Relaxed surfaces of MgTa2N3 (P63/mcm)

Miller indices refer to the conventional cell with roughly a = 5.2 Å, c = 10.4 Å. A slab's termination, or an adsorbate's site, needn't be the most stable one. Unless it was free, the lattice is the bulk crystal's, which may come from another functional.

A (11-20) slab (16 Mg, 48 N and 32 Ta atoms), relaxed in r2SCAN:
96
Lattice="9.0196 0 0 0 10.4452 0 0 0 26.2096" pbc="T T F"
Ta 0 2.611 7.657
Ta 2.995 2.611 7.688
Ta 6.024 2.611 7.688
N 4.51 1.278 8.28
N 4.51 3.945 8.28
N 1.487 1.234 8.351
N 7.532 1.234 8.351
N 1.487 3.989 8.351
N 7.532 3.989 8.351
Mg 3.023 5.254 9.137
Mg 5.996 5.254 9.137
Mg 3.023 10.414 9.137
Mg 5.996 10.414 9.137
Ta 0 0.086 9.344
Ta 0 5.137 9.344
N 1.457 6.458 10.013
N 7.563 6.458 10.013
N 1.457 9.21 10.013
N 7.563 9.21 10.013
Ta 1.557 2.611 10.137
Ta 4.51 2.611 10.133
Ta 7.463 2.611 10.137
N 4.51 6.455 10.1
N 4.51 9.212 10.1
N 0 1.261 10.949
N 0 3.962 10.949
Ta 0 7.834 10.872
Ta 2.99 7.834 10.851
Ta 6.03 7.834 10.851
N 3.015 1.254 10.988
N 6.005 1.254 10.988
N 3.015 3.969 10.988
N 6.005 3.969 10.988
Ta 4.51 0.028 11.762
Mg 1.519 5.239 11.825
Ta 4.51 5.194 11.762
Mg 7.5 5.239 11.825
Mg 1.519 10.429 11.825
Mg 7.5 10.429 11.825
N 0 6.492 12.644
N 3.034 6.484 12.617
N 5.986 6.484 12.617
N 0 9.176 12.644
N 3.034 9.184 12.617
N 5.986 9.184 12.617
Ta 0 2.611 12.736
Ta 2.993 2.611 12.748
Ta 6.027 2.611 12.748
Ta 1.517 7.834 13.462
Ta 4.51 7.834 13.473
Ta 7.502 7.834 13.462
N 1.476 1.262 13.592
N 4.51 1.27 13.566
N 7.543 1.262 13.592
N 1.476 3.961 13.592
N 4.51 3.953 13.566
N 7.543 3.961 13.592
Mg 2.99 0.016 14.384
Mg 6.029 0.016 14.384
Mg 2.99 5.206 14.384
Mg 6.029 5.206 14.384
Ta 0 5.251 14.448
Ta 0 10.417 14.448
N 1.495 6.476 15.222
N 7.524 6.476 15.222
N 1.495 9.191 15.222
N 7.524 9.191 15.222
Ta 4.51 2.611 15.338
N 4.51 6.483 15.261
N 4.51 9.184 15.261
Ta 1.52 2.611 15.359
Ta 7.5 2.611 15.359
N 0 1.233 16.109
N 0 3.99 16.109
Ta 0 7.834 16.077
Ta 2.953 7.834 16.073
Ta 6.067 7.834 16.073
N 3.053 1.235 16.196
N 5.967 1.235 16.196
N 3.053 3.988 16.196
N 5.967 3.988 16.196
Ta 4.51 5.308 16.866
Ta 4.51 10.359 16.866
Mg 1.486 0.031 17.073
Mg 7.533 0.031 17.073
Mg 1.486 5.192 17.073
Mg 7.533 5.192 17.073
N 0 6.5 17.929
N 3.023 6.456 17.858
N 5.997 6.456 17.858
N 0 9.167 17.929
N 3.023 9.211 17.858
N 5.997 9.211 17.858
Ta 1.515 7.834 18.522
Ta 7.505 7.834 18.522
Ta 4.51 7.834 18.552

A (21-30) slab (24 Mg, 72 N and 48 Ta atoms), relaxed in r2SCAN:
144
Lattice="10.4452 0 0 0 13.7777 0 0 0 26.8581" pbc="T T F"
Ta 2.611 0.798 7.705
N 1.171 2.141 8.052
N 4.052 2.141 8.052
Ta 2.611 11.558 8.25
Mg 5.228 3.831 8.578
Mg 10.439 3.831 8.578
N 1.26 13.149 8.641
N 3.962 13.149 8.641
Ta 2.611 8.576 8.824
N 1.287 10.207 9.079
N 3.935 10.207 9.079
N 6.466 5.431 9.215
N 9.202 5.431 9.215
Ta 2.611 5.714 9.328
Ta 0.068 0.991 9.384
Ta 5.154 0.991 9.384
N 6.454 2.523 9.745
N 9.214 2.523 9.745
Ta 2.611 2.745 9.734
Ta 7.834 6.871 9.718
N 1.238 7.298 9.73
N 3.984 7.298 9.73
Mg 5.251 11.8 9.683
Mg 10.417 11.8 9.683
Mg 5.283 8.945 10.164
Mg 10.385 8.945 10.164
Ta 7.834 4.11 10.29
N 1.271 4.301 10.318
N 3.952 4.301 10.318
N 6.462 13.454 10.267
N 9.206 13.454 10.267
Ta 2.611 13.417 10.388
Ta 0.029 5.956 10.729
Ta 5.194 5.956 10.729
N 1.266 1.345 10.904
N 3.956 1.345 10.904
Ta 7.834 1.251 10.863
Ta 2.611 10.532 10.938
N 6.44 10.562 10.889
N 9.227 10.562 10.889
N 6.485 7.513 11.329
N 9.183 7.513 11.329
Ta 7.834 12.118 11.371
Mg 5.226 3.003 11.492
Mg 10.442 3.003 11.492
Ta 2.611 7.609 11.533
N 1.255 12.14 11.499
N 3.967 12.14 11.499
Ta 7.834 9.152 11.861
N 6.489 4.594 11.954
N 9.179 4.594 11.954
N 1.246 9.209 12.038
N 3.977 9.209 12.038
Ta 2.611 4.595 12.089
Mg 5.236 13.755 12.063
Mg 10.432 13.755 12.063
Ta 7.834 6.209 12.533
Ta 0.008 10.786 12.537
Ta 5.215 10.786 12.537
N 6.487 1.621 12.577
N 9.181 1.621 12.577
Ta 2.611 1.669 12.628
N 1.275 6.246 12.59
N 3.947 6.246 12.59
Ta 7.834 3.262 13.092
Mg 5.228 7.837 13.141
Mg 10.44 7.837 13.141
N 6.49 12.418 13.111
N 9.177 12.418 13.111
N 1.26 3.289 13.217
N 3.962 3.289 13.217
Ta 2.611 12.499 13.197
N 6.483 9.505 13.641
N 9.185 9.505 13.641
Ta 7.834 0.294 13.661
N 1.268 0.375 13.747
N 3.955 0.375 13.747
Mg 0.006 4.957 13.717
Mg 5.217 4.957 13.717
Ta 2.611 9.532 13.767
Ta 7.834 11.125 14.23
Ta 5.23 2.007 14.321
Ta 10.437 2.007 14.321
N 6.498 6.548 14.269
N 9.17 6.548 14.269
Ta 2.611 6.585 14.325
N 1.265 11.172 14.281
N 3.958 11.172 14.281
N 6.469 3.585 14.82
N 9.199 3.585 14.82
Ta 7.834 8.198 14.769
Mg 0.013 12.816 14.795
Mg 5.21 12.816 14.795
N 1.266 8.2 14.904
N 3.956 8.2 14.904
Ta 2.611 3.642 14.997
Ta 7.834 5.184 15.325
N 6.478 0.653 15.359
N 9.19 0.653 15.359
Mg 0.003 9.79 15.366
Mg 5.22 9.79 15.366
Ta 2.611 0.676 15.487
N 1.262 5.281 15.529
N 3.961 5.281 15.529
Ta 7.834 2.262 15.92
N 1.218 2.231 15.969
N 4.005 2.231 15.969
N 6.489 11.449 15.954
N 9.179 11.449 15.954
Ta 2.611 11.542 15.996
Ta 5.251 6.838 16.129
Ta 10.417 6.838 16.129
N 6.494 8.492 16.54
N 9.174 8.492 16.54
Ta 7.834 13.154 16.47
Ta 2.611 8.683 16.568
N 1.239 13.117 16.591
N 3.984 13.117 16.591
Mg 0.06 3.849 16.694
Mg 5.162 3.849 16.694
N 6.461 5.496 17.128
N 9.207 5.496 17.128
Ta 2.611 5.923 17.14
Ta 7.834 10.048 17.124
N 1.232 10.27 17.113
N 3.991 10.27 17.113
Mg 0.029 0.993 17.176
Mg 5.194 0.993 17.176
Ta 7.834 7.08 17.53
Ta 5.291 11.802 17.474
Ta 10.377 11.802 17.474
N 1.243 7.363 17.643
N 3.979 7.363 17.643
N 6.51 2.586 17.779
N 9.158 2.586 17.779
Ta 7.834 4.218 18.035
N 6.483 13.423 18.217
N 9.185 13.423 18.217
Mg 0.006 8.962 18.281
Mg 5.217 8.962 18.281
Ta 7.834 1.236 18.609
N 6.393 10.653 18.806
N 9.275 10.653 18.806
Ta 7.834 11.996 19.153

A (11-22) slab (20 Mg, 60 N and 40 Ta atoms), relaxed in r2SCAN:
120
Lattice="9.0196 0 0 0 11.6713 0 0 0 26.8691" pbc="T T F"
N 3.012 2.506 7.581
N 6.007 2.506 7.581
N 4.51 5.384 7.959
Ta 4.51 3.453 8.429
Ta 2.964 0.783 8.534
Ta 6.056 0.783 8.534
Mg 1.512 3.666 8.49
Mg 7.508 3.666 8.49
N 1.465 10.867 8.505
N 7.554 10.867 8.505
N 4.51 10.999 8.456
Ta 0 0.731 8.579
Mg 3.031 9.387 8.681
Mg 5.988 9.387 8.681
N 1.456 7.859 8.909
N 7.563 7.859 8.909
Ta 0 9.276 8.892
N 4.51 7.89 9.06
Ta 0 6.249 9.239
Ta 3.038 6.231 9.153
Ta 5.982 6.231 9.153
N 1.484 1.589 9.811
N 4.51 1.6 9.765
N 7.536 1.589 9.811
N 0 4.265 10.105
N 3.035 4.304 10.059
N 5.984 4.304 10.059
Ta 4.51 11.288 10.739
Ta 1.534 11.265 10.773
Ta 7.486 11.265 10.773
N 0 9.676 10.854
N 3.015 9.692 10.904
N 6.004 9.692 10.904
Ta 0 2.455 11.032
Mg 3.018 2.422 11.064
Mg 6.002 2.422 11.064
Mg 1.534 8.161 11.104
Ta 4.51 8.24 11.086
Mg 7.485 8.161 11.104
N 0 6.664 11.328
N 3.031 6.699 11.282
N 5.989 6.699 11.282
Ta 1.53 5.086 11.466
Ta 4.51 5.078 11.472
Ta 7.49 5.086 11.466
N 0 0.447 12.079
N 3.023 0.445 12.128
N 5.996 0.445 12.128
N 1.484 3.108 12.42
N 4.51 3.077 12.446
N 7.536 3.108 12.42
Ta 0 10.122 13.053
Ta 2.994 10.12 13.079
Ta 6.026 10.12 13.079
N 1.486 8.519 13.231
N 4.51 8.539 13.226
N 7.534 8.519 13.231
Mg 1.477 1.189 13.435
Ta 4.51 1.189 13.435
Mg 7.542 1.189 13.435
Ta 0 7.024 13.435
Mg 3.023 7.024 13.435
Mg 5.996 7.024 13.435
N 1.486 5.53 13.638
N 4.51 5.51 13.643
N 7.534 5.53 13.638
Ta 0 3.927 13.816
Ta 2.994 3.929 13.79
Ta 6.026 3.929 13.79
N 1.484 10.941 14.449
N 7.536 10.941 14.449
N 4.51 10.972 14.423
N 3.023 1.933 14.741
N 5.996 1.933 14.741
N 0 1.931 14.79
Ta 1.53 8.963 15.403
Ta 4.51 8.971 15.397
Ta 7.49 8.963 15.403
N 0 7.385 15.541
N 3.031 7.35 15.587
N 5.989 7.35 15.587
Ta 4.51 5.809 15.783
Mg 1.534 5.888 15.765
Mg 7.485 5.888 15.765
Ta 0 11.594 15.837
Mg 3.018 11.627 15.805
Mg 6.002 11.627 15.805
N 0 4.373 16.015
N 3.015 4.356 15.965
N 6.004 4.356 15.965
Ta 1.534 2.784 16.096
Ta 4.51 2.76 16.13
Ta 7.486 2.784 16.096
N 3.035 9.745 16.81
N 5.984 9.745 16.81
N 0 9.784 16.764
N 1.484 0.789 17.058
N 4.51 0.777 17.104
N 7.536 0.789 17.058
Ta 0 7.8 17.63
Ta 3.038 7.818 17.716
Ta 5.982 7.818 17.716
N 4.51 6.159 17.809
Ta 0 4.773 17.977
N 1.456 6.19 17.96
N 7.563 6.19 17.96
Mg 3.031 4.662 18.189
Mg 5.988 4.662 18.189
Ta 0 1.646 18.29
Ta 2.964 1.595 18.335
Ta 6.056 1.595 18.335
N 4.51 3.05 18.413
N 1.465 3.182 18.364
N 7.554 3.182 18.364
Mg 1.512 10.382 18.38
Mg 7.508 10.382 18.38
Ta 4.51 10.596 18.441
N 4.51 8.665 18.91
N 3.012 11.543 19.288
N 6.007 11.543 19.288

A (11-21) slab (20 Mg, 60 N and 40 Ta atoms), relaxed in r2SCAN with the first 39 atoms held:
120
Lattice="9.0196 0 0 4.5098 10.7648 0 0 0 27.3346" pbc="T T F"
N 4.51 7.447 11.802
N 7.537 7.455 11.768
N 10.503 7.455 11.768
Ta 2.995 5.924 12.286
Ta 6.025 5.924 12.286
Ta 9.02 5.919 12.305
Mg 1.503 3.178 12.503
Ta 4.51 3.178 12.503
Mg 7.516 3.178 12.503
Ta 2.995 0.433 12.72
Ta 6.025 0.433 12.72
Ta 9.02 0.438 12.7
N 5.993 9.666 13.238
N 9.02 9.675 13.204
N 12.046 9.666 13.238
N 3.027 4.184 13.636
N 5.993 4.184 13.636
N 9.02 4.176 13.67
Ta 4.51 8.246 13.766
Mg 7.516 8.246 13.766
Mg 10.523 8.246 13.766
N 1.483 1.542 13.896
N 7.537 1.542 13.896
N 4.51 1.551 13.862
N 3.027 6.825 14.294
N 5.993 6.825 14.294
N 9.02 6.817 14.328
Ta 4.51 5.289 14.832
Ta 7.505 5.294 14.812
Ta 10.534 5.294 14.812
Mg 3.007 2.548 15.029
Mg 6.013 2.548 15.029
Ta 9.02 2.548 15.029
Ta 6.025 10.568 15.246
Ta 9.02 10.573 15.227
Ta 12.015 10.568 15.246
N 4.51 9.045 15.73
N 7.537 9.036 15.764
N 10.503 9.036 15.764
Mg 7.463 4.394 7.409
Mg 10.576 4.394 7.409
Ta 4.51 4.328 7.676
Ta 9.02 1.603 7.806
Ta 2.997 1.728 7.766
Ta 6.023 1.728 7.766
N 4.51 0.246 8.083
N 1.46 0.128 8.155
N 7.56 0.128 8.155
N 3.061 5.424 8.588
N 5.958 5.424 8.588
N 9.02 5.388 8.604
Mg 7.547 9.532 8.633
Mg 10.492 9.532 8.633
N 1.477 2.781 8.879
N 4.51 2.809 8.928
N 7.542 2.781 8.879
Ta 4.51 9.518 8.858
N 5.97 8.095 9.218
N 12.069 8.095 9.218
N 9.02 8.079 9.298
Ta 7.517 6.558 9.71
Ta 10.523 6.558 9.71
Ta 4.51 6.556 9.758
Mg 2.973 3.817 10.03
Mg 6.046 3.817 10.03
Ta 9.02 3.773 9.956
Ta 1.533 1.047 10.215
Ta 7.486 1.047 10.215
Ta 4.51 1.067 10.189
N 4.51 10.292 10.681
N 7.539 10.297 10.704
N 10.5 10.297 10.704
N 7.543 4.838 11.098
N 10.496 4.838 11.098
N 4.51 4.822 11.15
Ta 9.02 8.901 11.232
Mg 6.04 8.853 11.253
Mg 11.999 8.853 11.253
N 3.024 2.171 11.385
N 5.995 2.171 11.385
N 9.02 2.158 11.351
N 4.51 3.583 16.193
N 7.536 3.553 16.162
N 10.503 3.553 16.162
Mg 6.038 7.641 16.275
Mg 12.002 7.641 16.275
Ta 9.02 7.67 16.349
N 3.05 0.87 16.435
N 5.97 0.87 16.435
N 9.02 0.927 16.398
N 4.51 6.166 16.824
N 7.536 6.193 16.799
N 10.503 6.193 16.799
Ta 2.962 4.668 17.288
Ta 6.058 4.668 17.288
Ta 9.02 4.692 17.31
Ta 4.51 1.861 17.718
Mg 1.453 1.84 17.768
Mg 7.566 1.84 17.768
Ta 4.51 9.936 17.818
Ta 7.428 9.982 17.885
Ta 10.611 9.982 17.885
N 5.944 8.304 18.284
N 12.095 8.304 18.284
N 9.02 8.374 18.256
Ta 4.51 6.945 18.649
N 4.51 0.23 18.73
N 3.021 2.972 18.724
N 5.998 2.972 18.724
N 1.497 0.079 18.796
N 7.523 0.079 18.796
N 9.02 3.038 18.81
Mg 7.537 7.027 18.907
Mg 10.502 7.027 18.907
N 3.012 5.589 19.376
N 6.008 5.589 19.376
N 9.02 5.542 19.481
Ta 4.51 4.095 19.722
Ta 7.49 4.13 19.67
Ta 10.549 4.13 19.67
